Relaxed surfaces of Gd2MoO6 (C2/c)

Miller indices refer to the conventional cell with roughly a = 16.5 Å, b = 11.2 Å, c = 5.4 Å, beta = 108.3°. A slab's termination, or an adsorbate's site, needn't be the most stable one. Unless it was free, the lattice is the bulk crystal's, which may come from another functional.

A (42-1) slab with H added as an adsorbate (24 Gd, 1 H, 12 Mo and 72 O atoms, net moment 1 μB), relaxed in r2SCAN+U with the first 34 atoms held:
109
Lattice="10.0472 0 0 -3.157 15.2497 0 0 0 25.2872" pbc="T T F"
O 6.857 1.989 6.484
O 2.231 6.943 6.835
O 4.796 5.032 7.256
O -1.392 14.016 7.345
O 7.602 4.786 7.475
O 0.029 10.126 7.528
O 5.622 11.563 7.533
O 6.622 7.434 7.72
O 8.39 0.052 7.765
O 1.089 2.587 7.776
O 2.808 9.775 7.868
O 2.21 12.368 7.861
Mo 6.981 1.436 8.073
Mo 6.198 5.671 8.055
Gd -2.203 12.115 8.167
Gd 0.652 14.213 8.237
Gd 0.512 0.409 8.332
Gd 3.253 2.938 8.335
O 2.793 15.124 8.251
Gd -0.361 4.032 8.425
Gd -1.246 8.293 8.381
Gd 5.208 9.615 8.386
Mo 1.47 10.79 8.381
Gd 4.498 13.303 8.448
Mo 2.394 6.827 8.52
O 2.052 5.056 8.785
O 7.474 9.89 8.829
O 5.63 2.472 8.902
O 4.06 7.471 8.891
O 2.843 0.799 8.977
O 8.402 2.335 9.004
O 0.925 7.775 9.056
O -0.069 12.332 9.156
O 6.609 13.45 9.317
O 8.615 6.182 9.521
O 5.867 5.389 9.806
O 4.214 11.172 9.879
O 1.39 10.411 10.151
O 3.298 3.086 10.442
O 0.32 0.596 10.571
O -0.078 4.165 10.599
O -1.154 8.694 10.67
O 5.861 9.116 10.665
O 1.444 14.368 10.672
O 4.165 13.972 10.789
O 2.54 6.718 10.937
O -2.064 11.456 10.961
Mo 7.51 9.755 11.117
Gd 2.593 0.883 11.249
O 6.954 1.305 11.159
Gd 5.478 3.259 11.2
Mo 8.574 5.695 11.251
Gd 4.714 6.968 11.309
Gd 1.208 8.433 11.399
Gd 0.296 12.287 11.361
Gd 2.014 4.567 11.538
Gd 6.757 13.778 11.474
Mo 2.92 15.01 11.522
Gd 9.162 2.204 11.57
O 7.686 4.168 11.641
Mo 4.032 10.902 11.678
O 3.427 9.18 11.93
O -1.095 13.974 11.876
O 7.308 6.753 11.981
O -0.023 6.338 12.124
O 4.667 1.316 12.198
O 4.286 4.903 12.233
O 5.609 11.775 12.196
O 2.556 11.937 12.2
O 1.304 2.377 12.354
O -0.028 10.291 12.642
O 7.272 9.538 12.883
O 8.782 0.113 12.974
O 2.88 14.533 13.259
O 4.925 7.324 13.498
O 1.409 8.339 13.617
O 6.241 3.113 13.785
O 1.742 4.654 13.821
O 0.514 12.933 13.764
O 9.014 2.985 13.906
O -2.622 13.275 13.904
O 2.588 0.422 14.013
O 4.122 10.789 14.107
Gd 7.044 7.313 14.266
Gd 6.306 11.264 14.307
Mo -0.936 13.904 14.264
Gd 4.939 1.416 14.365
Mo -0.077 9.91 14.403
Gd 2.723 12.4 14.353
Gd 1.349 2.51 14.455
Gd 4.063 5.066 14.471
O 8.661 5.574 14.513
Gd 0.741 6.464 14.548
Gd 3.486 8.618 14.453
Mo 7.643 3.984 14.714
Mo 5.309 15.076 14.721
O -0.826 8.332 14.94
O 3.513 2.888 15.025
O 6.243 5.394 15.027
O -1.39 10.944 14.951
O 4.913 13.309 15.047
O 1.406 10.533 15.209
O 7.052 0.692 15.307
O 2.796 6.721 15.406
O 9.87 0.48 15.514
O 5.991 9.135 15.478
O -0.807 13.794 15.953
O 7.757 3.45 16.311
H 6.193 9.141 16.419

A (42-1) slab with H added as an adsorbate (24 Gd, 1 H, 12 Mo and 72 O atoms, net moment 1 μB), relaxed in r2SCAN+U with the first 34 atoms held:
109
Lattice="10.0472 0 0 -3.157 15.2497 0 0 0 25.2872" pbc="T T F"
O 6.857 1.989 6.484
O 2.231 6.943 6.835
O 4.796 5.032 7.256
O -1.392 14.016 7.345
O 7.602 4.786 7.475
O 0.029 10.126 7.528
O 5.622 11.563 7.533
O 6.622 7.434 7.72
O 8.39 0.052 7.765
O 1.089 2.587 7.776
O 2.808 9.775 7.868
O 2.21 12.368 7.861
Mo 6.981 1.436 8.073
Mo 6.198 5.671 8.055
Gd -2.203 12.115 8.167
Gd 0.652 14.213 8.237
Gd 0.512 0.409 8.332
Gd 3.253 2.938 8.335
O 2.793 15.124 8.251
Gd -0.361 4.032 8.425
Gd -1.246 8.293 8.381
Gd 5.208 9.615 8.386
Mo 1.47 10.79 8.381
Gd 4.498 13.303 8.448
Mo 2.394 6.827 8.52
O 2.052 5.056 8.785
O 7.474 9.89 8.829
O 5.63 2.472 8.902
O 4.06 7.471 8.891
O 2.843 0.799 8.977
O 8.402 2.335 9.004
O 0.925 7.775 9.056
O -0.069 12.332 9.156
O 6.609 13.45 9.317
O 8.634 6.16 9.529
O 5.867 5.378 9.805
O 4.133 11.189 9.916
O 1.409 10.414 10.154
O 3.288 3.081 10.441
O 0.318 0.593 10.573
O -0.066 4.14 10.595
O -1.112 8.7 10.613
O 5.829 9.033 10.609
O 1.433 14.372 10.661
O 4.159 13.953 10.778
O 2.52 6.736 10.964
Mo 7.466 9.805 11.021
O -2.029 11.537 10.985
O 6.949 1.29 11.16
Gd 5.479 3.242 11.171
Gd 2.58 0.903 11.255
Mo 8.532 5.695 11.265
Gd 4.725 6.971 11.277
Gd 1.124 8.425 11.421
Gd 0.198 12.274 11.359
Gd 2.013 4.579 11.522
Gd 6.779 13.746 11.478
Mo 2.909 14.995 11.51
Gd 9.171 2.2 11.552
O 7.671 4.151 11.64
Mo 3.95 10.96 11.668
O 3.477 9.248 11.87
O -1.1 14.021 11.903
O 7.28 6.751 11.967
O 5.554 11.697 12.131
O 2.549 12 12.118
O 4.659 1.311 12.205
O 4.319 4.877 12.208
O -0.104 6.257 12.263
O 1.284 2.39 12.391
O 0.049 10.296 12.669
O 7.238 9.569 12.898
O 8.78 0.093 12.973
O 2.856 14.503 13.241
O 4.879 7.255 13.488
O 1.485 8.354 13.645
O 6.211 3.093 13.813
O 1.881 4.682 13.803
O 0.497 12.939 13.759
O 4.016 10.832 13.929
O -2.624 13.256 13.92
O 9.031 3.109 13.954
O 2.574 0.439 14.065
Gd 6.976 7.709 14.223
Gd 6.291 11.123 14.332
Mo -0.956 13.905 14.281
Gd 4.891 1.358 14.369
Gd 4.155 5.075 14.411
Mo -0.021 9.865 14.417
Gd 2.679 12.407 14.386
Gd 1.387 2.575 14.489
Gd 0.877 6.452 14.621
Gd 3.612 8.635 14.575
Mo 5.292 15.023 14.714
Mo 7.578 3.849 14.81
O 6.671 5.479 14.849
O -0.776 8.255 14.913
O 3.554 2.906 15.03
O -1.353 10.867 14.965
O 4.86 13.268 15.048
O 7.025 0.647 15.263
O 5.806 9.194 15.28
O 1.427 10.541 15.259
O 2.903 6.687 15.447
O 9.831 0.447 15.525
O -0.84 5.158 15.569
O -0.804 13.77 15.966
O 7.398 3.182 16.349
H 8.828 5.502 16.386

A (42-1) slab with H added as an adsorbate (24 Gd, 1 H, 12 Mo and 72 O atoms, net moment 1 μB), relaxed in r2SCAN+U with the first 34 atoms held:
109
Lattice="10.0472 0 0 -3.157 15.2497 0 0 0 25.2872" pbc="T T F"
O 6.857 1.989 6.484
O 2.231 6.943 6.835
O 4.796 5.032 7.256
O -1.392 14.016 7.345
O 7.602 4.786 7.475
O 0.029 10.126 7.528
O 5.622 11.563 7.533
O 6.622 7.434 7.72
O 8.39 0.052 7.765
O 1.089 2.587 7.776
O 2.808 9.775 7.868
O 2.21 12.368 7.861
Mo 6.981 1.436 8.073
Mo 6.198 5.671 8.055
Gd -2.203 12.115 8.167
Gd 0.652 14.213 8.237
Gd 0.512 0.409 8.332
Gd 3.253 2.938 8.335
O 2.793 15.124 8.251
Gd -0.361 4.032 8.425
Gd -1.246 8.293 8.381
Gd 5.208 9.615 8.386
Mo 1.47 10.79 8.381
Gd 4.498 13.303 8.448
Mo 2.394 6.827 8.52
O 2.052 5.056 8.785
O 7.474 9.89 8.829
O 5.63 2.472 8.902
O 4.06 7.471 8.891
O 2.843 0.799 8.977
O 8.402 2.335 9.004
O 0.925 7.775 9.056
O -0.069 12.332 9.156
O 6.609 13.45 9.317
O 8.615 6.193 9.532
O 5.869 5.385 9.807
O 4.217 11.162 9.895
O 1.397 10.401 10.15
O 3.282 3.071 10.428
O 0.339 0.597 10.569
O -0.113 4.165 10.584
O 5.879 9.108 10.644
O -1.122 8.732 10.653
O 1.44 14.441 10.706
O 4.16 13.993 10.793
O 2.527 6.724 10.943
O -2.053 11.494 10.909
Mo 7.525 9.788 11.04
Gd 5.466 3.274 11.112
O 6.942 1.34 11.19
Gd 2.575 0.919 11.295
Mo 8.5 5.717 11.275
Gd 4.713 6.959 11.318
Gd 0.305 12.29 11.374
Gd 9.187 2.196 11.524
Gd 1.985 4.57 11.473
Gd 1.23 8.438 11.471
Gd 6.778 13.757 11.486
Mo 2.934 15.028 11.542
O 7.648 4.181 11.72
Mo 4.034 10.911 11.71
O 7.244 6.832 11.9
O -1.088 13.993 11.88
O 3.488 9.149 11.964
O 4.291 4.882 12.166
O -0.147 6.301 12.237
O 5.614 11.773 12.188
O 2.558 11.975 12.175
O 4.67 1.433 12.268
O 1.259 2.428 12.393
O 0.054 10.288 12.655
O 7.333 9.604 12.825
O 8.777 0.087 12.938
O 2.846 14.569 13.278
O 4.979 7.115 13.585
O 1.864 4.772 13.702
O 1.447 8.335 13.69
O 0.494 12.932 13.759
O 8.937 2.857 13.888
O -2.612 13.274 13.929
O 2.602 0.438 14.046
O 4.048 10.846 14.037
O 6.05 3.486 14.174
Gd 7.064 7.736 14.183
Mo -0.942 13.915 14.286
Gd 4.834 1.446 14.405
Gd 3.976 5.05 14.38
Mo 0.012 9.858 14.416
Gd 6.261 11.213 14.368
Gd 2.678 12.428 14.366
Gd 3.63 8.618 14.503
Gd 1.301 2.66 14.575
O 7.963 5.616 14.64
Mo 5.263 15.14 14.689
Mo 7.726 3.84 14.797
Gd 0.793 6.383 14.761
O -1.356 10.842 14.922
O -0.773 8.262 14.951
O 3.455 2.932 15.076
O 4.827 13.409 15.076
O 7.039 0.886 15.187
O 5.874 9.203 15.201
O 1.428 10.558 15.266
O 2.85 6.707 15.439
O 9.829 0.507 15.495
O 0.338 4.361 15.888
O -0.788 13.789 15.971
O 7.717 3.477 16.455
H -0.159 4.191 16.694

A (42-1) slab with H added as an adsorbate (24 Gd, 1 H, 12 Mo and 72 O atoms, net moment 1 μB), relaxed in r2SCAN+U with the first 34 atoms held:
109
Lattice="10.0472 0 0 -3.157 15.2497 0 0 0 25.2872" pbc="T T F"
O 6.857 1.989 6.484
O 2.231 6.943 6.835
O 4.796 5.032 7.256
O -1.392 14.016 7.345
O 7.602 4.786 7.475
O 0.029 10.126 7.528
O 5.622 11.563 7.533
O 6.622 7.434 7.72
O 8.39 0.052 7.765
O 1.089 2.587 7.776
O 2.808 9.775 7.868
O 2.21 12.368 7.861
Mo 6.981 1.436 8.073
Mo 6.198 5.671 8.055
Gd -2.203 12.115 8.167
Gd 0.652 14.213 8.237
Gd 0.512 0.409 8.332
Gd 3.253 2.938 8.335
O 2.793 15.124 8.251
Gd -0.361 4.032 8.425
Gd -1.246 8.293 8.381
Gd 5.208 9.615 8.386
Mo 1.47 10.79 8.381
Gd 4.498 13.303 8.448
Mo 2.394 6.827 8.52
O 2.052 5.056 8.785
O 7.474 9.89 8.829
O 5.63 2.472 8.902
O 4.06 7.471 8.891
O 2.843 0.799 8.977
O 8.402 2.335 9.004
O 0.925 7.775 9.056
O -0.069 12.332 9.156
O 6.609 13.45 9.317
O 8.601 6.177 9.549
O 5.864 5.383 9.809
O 4.224 11.17 9.887
O 1.391 10.411 10.15
O 3.284 3.088 10.435
O 0.336 0.587 10.563
O -0.078 4.141 10.591
O 5.892 9.07 10.644
O -1.137 8.706 10.659
O 1.437 14.431 10.695
O 4.163 13.99 10.804
O 2.533 6.713 10.942
O -2.06 11.464 10.937
Mo 7.517 9.757 11.094
O 6.949 1.334 11.183
Gd 5.465 3.291 11.154
Gd 2.605 0.884 11.255
Mo 8.543 5.712 11.289
Gd 4.702 6.963 11.305
Gd 1.225 8.447 11.416
Gd 0.291 12.285 11.367
Gd 9.184 2.181 11.508
Gd 1.993 4.566 11.545
Gd 6.77 13.741 11.485
Mo 2.928 15.03 11.536
O 7.694 4.161 11.708
Mo 4.016 10.93 11.702
O 3.456 9.182 11.921
O -1.095 13.985 11.878
O 7.292 6.775 11.986
O -0.032 6.329 12.144
O 4.674 1.404 12.235
O 4.26 4.877 12.228
O 5.625 11.744 12.183
O 2.537 12 12.171
O 1.299 2.372 12.368
O -0.001 10.299 12.64
O 8.788 0.1 12.95
O 7.317 9.531 12.861
O 2.85 14.584 13.28
O 4.896 7.194 13.508
O 1.426 8.36 13.633
O 0.484 12.919 13.759
O 1.724 4.651 13.853
O -2.619 13.277 13.928
O 2.625 0.428 14.027
O 9.031 2.882 13.961
O 6.168 3.376 13.963
O 4.039 10.849 14.023
Gd 6.944 7.542 14.348
Mo -0.947 13.903 14.281
Gd 4.929 1.454 14.374
O 8.506 5.574 14.435
Mo -0.056 9.908 14.404
Gd 6.266 11.154 14.359
Gd 2.679 12.435 14.352
Gd 1.393 2.469 14.475
Gd 4.017 5.086 14.472
Gd 3.599 8.64 14.51
Gd 0.743 6.512 14.554
Mo 7.763 3.933 14.701
Mo 5.307 15.123 14.704
O -0.818 8.321 14.946
O -1.381 10.925 14.94
O 3.507 2.899 15.069
O 4.852 13.397 15.072
O 7.089 0.847 15.239
O 5.835 9.18 15.234
O 1.396 10.559 15.233
O 2.765 6.732 15.407
O 9.896 0.493 15.487
O 6.08 5.659 15.55
O -0.794 13.8 15.968
O 7.85 3.603 16.362
H 6.246 5.521 16.487

A (42-1) slab with H added as an adsorbate (24 Gd, 1 H, 12 Mo and 72 O atoms, net moment 1 μB), relaxed in r2SCAN+U with the first 34 atoms held:
109
Lattice="10.0472 0 0 -3.157 15.2497 0 0 0 25.2872" pbc="T T F"
O 6.857 1.989 6.484
O 2.231 6.943 6.835
O 4.796 5.032 7.256
O -1.392 14.016 7.345
O 7.602 4.786 7.475
O 0.029 10.126 7.528
O 5.622 11.563 7.533
O 6.622 7.434 7.72
O 8.39 0.052 7.765
O 1.089 2.587 7.776
O 2.808 9.775 7.868
O 2.21 12.368 7.861
Mo 6.981 1.436 8.073
Mo 6.198 5.671 8.055
Gd -2.203 12.115 8.167
Gd 0.652 14.213 8.237
Gd 0.512 0.409 8.332
Gd 3.253 2.938 8.335
O 2.793 15.124 8.251
Gd -0.361 4.032 8.425
Gd -1.246 8.293 8.381
Gd 5.208 9.615 8.386
Mo 1.47 10.79 8.381
Gd 4.498 13.303 8.448
Mo 2.394 6.827 8.52
O 2.052 5.056 8.785
O 7.474 9.89 8.829
O 5.63 2.472 8.902
O 4.06 7.471 8.891
O 2.843 0.799 8.977
O 8.402 2.335 9.004
O 0.925 7.775 9.056
O -0.069 12.332 9.156
O 6.609 13.45 9.317
O 8.602 6.147 9.537
O 5.859 5.374 9.807
O 4.133 11.192 9.928
O 1.414 10.422 10.155
O 3.285 3.09 10.435
O 0.339 0.573 10.566
O -0.067 4.129 10.589
O -1.124 8.699 10.607
O 5.825 9.025 10.611
O 1.44 14.42 10.693
O 4.16 13.968 10.8
O 2.526 6.742 10.951
Mo 7.457 9.794 11.045
O -2.018 11.523 11.005
O 6.952 1.319 11.177
Gd 5.469 3.293 11.158
Gd 2.61 0.899 11.253
Mo 8.533 5.709 11.278
Gd 4.712 6.968 11.289
Gd 1.114 8.428 11.397
Gd 0.207 12.27 11.365
Gd 9.188 2.181 11.509
Gd 1.995 4.583 11.537
Gd 6.799 13.735 11.485
Mo 2.926 15.021 11.536
O 7.697 4.147 11.691
Mo 3.959 10.965 11.683
O 3.48 9.259 11.901
O -1.086 14.015 11.899
O 7.265 6.746 11.969
O -0.04 6.325 12.14
O 5.584 11.66 12.13
O 2.569 12.024 12.13
O 4.679 1.39 12.232
O 4.264 4.877 12.224
O 1.301 2.371 12.368
O 0.044 10.301 12.664
O 7.255 9.507 12.92
O 8.789 0.083 12.951
O 2.855 14.561 13.277
O 4.859 7.228 13.499
O 1.454 8.348 13.618
O 1.726 4.654 13.845
O 0.51 12.922 13.758
O 6.164 3.374 13.942
O -2.605 13.242 13.922
O 9.027 2.893 13.951
O 4.038 10.862 13.957
O 2.616 0.422 14.053
Gd 6.947 7.583 14.288
Gd 6.337 11.051 14.325
Mo -0.94 13.89 14.286
Gd 4.923 1.461 14.374
O 8.498 5.587 14.406
Mo -0.022 9.899 14.419
Gd 2.694 12.434 14.4
Gd 1.388 2.477 14.474
Gd 4.02 5.093 14.461
Gd 0.744 6.511 14.544
Gd 3.591 8.634 14.578
Mo 7.754 3.95 14.685
Mo 5.285 15.133 14.705
O -0.784 8.321 14.966
O -1.334 10.926 14.968
O 3.504 2.907 15.063
O 4.8 13.422 15.092
O 7.075 0.876 15.227
O 1.449 10.544 15.244
O 5.802 9.166 15.285
O 2.76 6.73 15.429
O 9.876 0.486 15.492
O 6.085 5.65 15.507
O -0.785 13.774 15.971
O 7.849 3.623 16.346
H 6.251 5.543 16.447

A (42-1) slab with H added as an adsorbate (24 Gd, 1 H, 12 Mo and 72 O atoms, net moment 1 μB), relaxed in r2SCAN+U with the first 34 atoms held:
109
Lattice="10.0472 0 0 -3.157 15.2497 0 0 0 25.2872" pbc="T T F"
O 6.857 1.989 6.484
O 2.231 6.943 6.835
O 4.796 5.032 7.256
O -1.392 14.016 7.345
O 7.602 4.786 7.475
O 0.029 10.126 7.528
O 5.622 11.563 7.533
O 6.622 7.434 7.72
O 8.39 0.052 7.765
O 1.089 2.587 7.776
O 2.808 9.775 7.868
O 2.21 12.368 7.861
Mo 6.981 1.436 8.073
Mo 6.198 5.671 8.055
Gd -2.203 12.115 8.167
Gd 0.652 14.213 8.237
Gd 0.512 0.409 8.332
Gd 3.253 2.938 8.335
O 2.793 15.124 8.251
Gd -0.361 4.032 8.425
Gd -1.246 8.293 8.381
Gd 5.208 9.615 8.386
Mo 1.47 10.79 8.381
Gd 4.498 13.303 8.448
Mo 2.394 6.827 8.52
O 2.052 5.056 8.785
O 7.474 9.89 8.829
O 5.63 2.472 8.902
O 4.06 7.471 8.891
O 2.843 0.799 8.977
O 8.402 2.335 9.004
O 0.925 7.775 9.056
O -0.069 12.332 9.156
O 6.609 13.45 9.317
O 8.596 6.16 9.529
O 5.857 5.379 9.802
O 4.127 11.187 9.916
O 1.417 10.418 10.157
O 3.275 3.084 10.437
O 0.323 0.59 10.58
O -0.074 4.156 10.597
O -1.119 8.694 10.61
O 5.82 9.029 10.616
O 1.447 14.372 10.671
O 4.168 13.948 10.797
O 2.536 6.746 10.94
Mo 7.463 9.788 11.049
O -2.007 11.512 11.016
O 6.952 1.291 11.147
Gd 5.48 3.247 11.153
Gd 2.581 0.907 11.256
Mo 8.535 5.703 11.26
Gd 4.721 6.971 11.278
Gd 1.122 8.418 11.403
Gd 0.211 12.268 11.362
Gd 2.002 4.591 11.527
Gd 6.787 13.757 11.485
Mo 2.918 15.002 11.519
Gd 9.159 2.211 11.564
O 7.667 4.155 11.613
Mo 3.972 10.977 11.668
O 3.485 9.275 11.933
O -1.089 14.01 11.886
O 7.274 6.73 11.992
O -0.034 6.326 12.141
O 5.594 11.658 12.122
O 2.583 12.022 12.137
O 4.67 1.326 12.192
O 4.295 4.865 12.178
O 1.288 2.412 12.373
O 0.087 10.276 12.678
O 7.269 9.496 12.919
O 8.781 0.108 12.966
O 2.868 14.547 13.264
O 4.786 7.226 13.497
O 1.511 8.274 13.64
O 0.523 12.938 13.752
O 8.938 3.037 13.901
O 6.119 3.237 13.861
O 1.808 4.712 13.853
O -2.606 13.234 13.914
O 2.555 0.432 14.012
O 4.071 10.885 13.971
Gd 6.951 7.49 14.301
Gd 6.375 11.03 14.322
Mo -0.946 13.9 14.266
Gd 4.918 1.414 14.354
Gd 4.199 4.958 14.364
Mo -0.001 9.906 14.437
Gd 2.711 12.46 14.401
Gd 1.337 2.519 14.47
O 8.641 5.63 14.518
Gd 0.666 6.46 14.486
Gd 3.625 8.731 14.502
Mo 5.275 15.14 14.721
Mo 7.611 4.065 14.751
O 3.484 2.871 15.036
O -0.76 8.341 14.974
O -1.295 10.953 14.98
O 6.243 5.479 15.104
O 4.822 13.415 15.093
O 1.498 10.527 15.239
O 7.034 0.814 15.267
O 5.798 9.142 15.271
O 9.855 0.53 15.503
O 2.806 6.749 15.698
O -0.779 13.805 15.953
O 7.78 3.533 16.344
H 2.946 6.655 16.644

A (42-1) slab (24 Gd, 12 Mo and 72 O atoms), relaxed in r2SCAN+U with the first 34 atoms held:
108
Lattice="10.0472 0 0 -3.157 15.2497 0 0 0 25.2872" pbc="T T F"
O 6.857 1.989 6.484
O 2.231 6.943 6.835
O 4.796 5.032 7.256
O -1.392 14.016 7.345
O 7.602 4.786 7.475
O 0.029 10.126 7.528
O 5.622 11.563 7.533
O 6.622 7.434 7.72
O 8.39 0.052 7.765
O 1.089 2.587 7.776
O 2.808 9.775 7.868
O 2.21 12.368 7.861
Mo 6.981 1.436 8.073
Mo 6.198 5.671 8.055
Gd -2.203 12.115 8.167
Gd 0.652 14.213 8.237
Gd 0.512 0.409 8.332
Gd 3.253 2.938 8.335
O 2.793 15.124 8.251
Gd -0.361 4.032 8.425
Gd -1.246 8.293 8.381
Gd 5.208 9.615 8.386
Mo 1.47 10.79 8.381
Gd 4.498 13.303 8.448
Mo 2.394 6.827 8.52
O 2.052 5.056 8.785
O 7.474 9.89 8.829
O 5.63 2.472 8.902
O 4.06 7.471 8.891
O 2.843 0.799 8.977
O 8.402 2.335 9.004
O 0.925 7.775 9.056
O -0.069 12.332 9.156
O 6.609 13.45 9.317
O 8.601 6.198 9.53
O 5.866 5.379 9.803
O 4.163 11.193 9.935
O 1.41 10.416 10.152
O 3.289 3.08 10.44
O 0.302 0.591 10.579
O -0.082 4.172 10.596
O 5.894 9.066 10.614
O -1.128 8.713 10.658
O 1.442 14.36 10.67
O 4.162 13.949 10.795
O 2.549 6.742 10.944
O -2.089 11.463 10.945
Mo 7.512 9.746 11.099
O 6.951 1.289 11.154
Gd 5.476 3.252 11.204
Gd 2.579 0.896 11.255
Mo 8.562 5.719 11.264
Gd 4.731 6.935 11.302
Gd 1.2 8.43 11.431
Gd 0.225 12.293 11.359
Gd 2.004 4.578 11.535
Gd 6.742 13.789 11.488
Mo 2.911 15.004 11.526
Gd 9.154 2.221 11.585
O 7.678 4.185 11.636
Mo 3.961 10.977 11.691
O 3.515 9.261 11.845
O -1.123 13.98 11.845
O 7.31 6.775 11.994
O -0.016 6.365 12.119
O 2.554 12.01 12.132
O 4.665 1.303 12.196
O 4.281 4.883 12.211
O 5.58 11.657 12.176
O 1.295 2.394 12.349
O 0.016 10.307 12.639
O 7.311 9.531 12.855
O 8.764 0.095 12.988
O 2.872 14.524 13.26
O 4.863 7.274 13.473
O 1.496 8.391 13.634
O 0.501 12.948 13.734
O 6.227 3.137 13.792
O 1.74 4.675 13.812
O 9 3.001 13.887
O -2.633 13.252 13.901
O 2.531 0.418 14.001
O 3.999 10.833 13.961
Gd 6.975 7.42 14.341
Mo -0.967 13.897 14.271
Gd 4.941 1.44 14.367
Mo -0.044 9.932 14.41
Gd 6.266 11.108 14.404
Gd 2.672 12.43 14.409
Gd 1.329 2.536 14.454
Gd 4.07 5.064 14.458
O 8.68 5.601 14.533
Gd 0.774 6.511 14.553
Gd 3.629 8.61 14.623
Mo 7.65 4.037 14.717
Mo 5.275 15.053 14.736
O -0.784 8.355 14.929
O -1.38 10.948 14.925
O 3.492 2.887 15.016
O 6.242 5.421 15.025
O 4.85 13.29 15.07
O 7.026 0.689 15.315
O 5.851 9.16 15.257
O 1.398 10.596 15.262
O 2.818 6.706 15.445
O 9.833 0.441 15.537
O -0.802 13.786 15.955
O 7.781 3.488 16.306
